Relaxed structures from a DFT study of cleavage through a sheet of interstitial H in the (111) plane of Cu (Fm-3m); 36.17 H per nm² or 2 per primitive cell of the plane, neutral cell, cut between atomic planes 2.06 Å apart

They can include metastable forms, forms that only their symmetry keeps from distorting, and reference structures, such as a clean host or a free molecule. Many lattices were held, and may come from another functional. Learned potentials proposed many of the starting structures, and made any amorphous part.

A slab (7 Cu and 2 H atoms), relaxed in r2SCAN with the first atom held:
9
Lattice="2.5267 0 0 1.2634 2.1882 0 0 0 24.9" pbc="T T F"
Cu 1.269 0.731 12.439
H 0.005 0.002 5.349
Cu 1.269 0.731 6.191
Cu 2.532 1.461 8.333
Cu 0.005 0.002 10.389
Cu 2.532 1.461 14.494
Cu 0.005 0.002 16.539
H 2.532 1.461 18.05
Cu 1.269 0.731 18.987

A slab (7 Cu and 2 H atoms), relaxed in r2SCAN with the first atom held:
9
Lattice="2.5267 0 0 1.2634 2.1882 0 0 0 24.9" pbc="T T F"
Cu 1.267 0.73 12.439
Cu 1.267 0.73 6.294
Cu 2.53 1.459 8.338
Cu 0.003 0 10.385
Cu 2.53 1.459 14.498
Cu 0.003 0 16.608
H 1.267 0.73 17.492
Cu 1.267 0.73 19.273
H 2.53 1.459 20.06

A slab (7 Cu and 2 H atoms), relaxed in r2SCAN with the first atom held:
9
Lattice="2.5267 0 0 1.2634 2.1882 0 0 0 24.9" pbc="T T F"
Cu 1.264 0.731 12.439
H 3.759 2.176 5.344
Cu 1.234 0.719 6.188
Cu 2.518 1.454 8.331
Cu 3.788 2.187 10.389
Cu 2.53 1.461 14.489
Cu 0.003 0.001 16.545
Cu 1.269 0.728 18.684
H 2.533 1.458 19.528

A periodic cell of the crystal with a sheet of the guest (7 Cu and 2 H atoms), relaxed in r2SCAN with its height free:
9
Lattice="2.5267 0 0 1.2634 2.1882 0 -1.2634 0.7294 15.6108" pbc="T T T"
Cu 1.234 0.65 1.095
H 2.497 1.38 1.952
Cu 2.497 1.38 3.729
Cu 1.234 2.109 5.763
Cu 1.234 0.65 7.823
Cu -0.03 1.38 9.883
Cu 1.234 2.109 11.948
Cu 2.497 2.839 14.056
H -0.03 1.38 14.97

A periodic cell of the crystal with a sheet of the guest (7 Cu and 2 H atoms), relaxed in r2SCAN with its height free:
9
Lattice="2.5267 0 0 1.2634 2.1882 0 -1.2634 0.7294 16.5514" pbc="T T T"
H 2.472 1.5 1.121
Cu 1.206 0.77 1.97
Cu 2.47 1.492 4.112
Cu 1.209 2.217 6.171
Cu 1.211 0.754 8.222
Cu -0.051 1.481 10.274
Cu 1.214 2.204 12.331
Cu 1.216 0.74 14.47
H -0.048 1.467 15.314
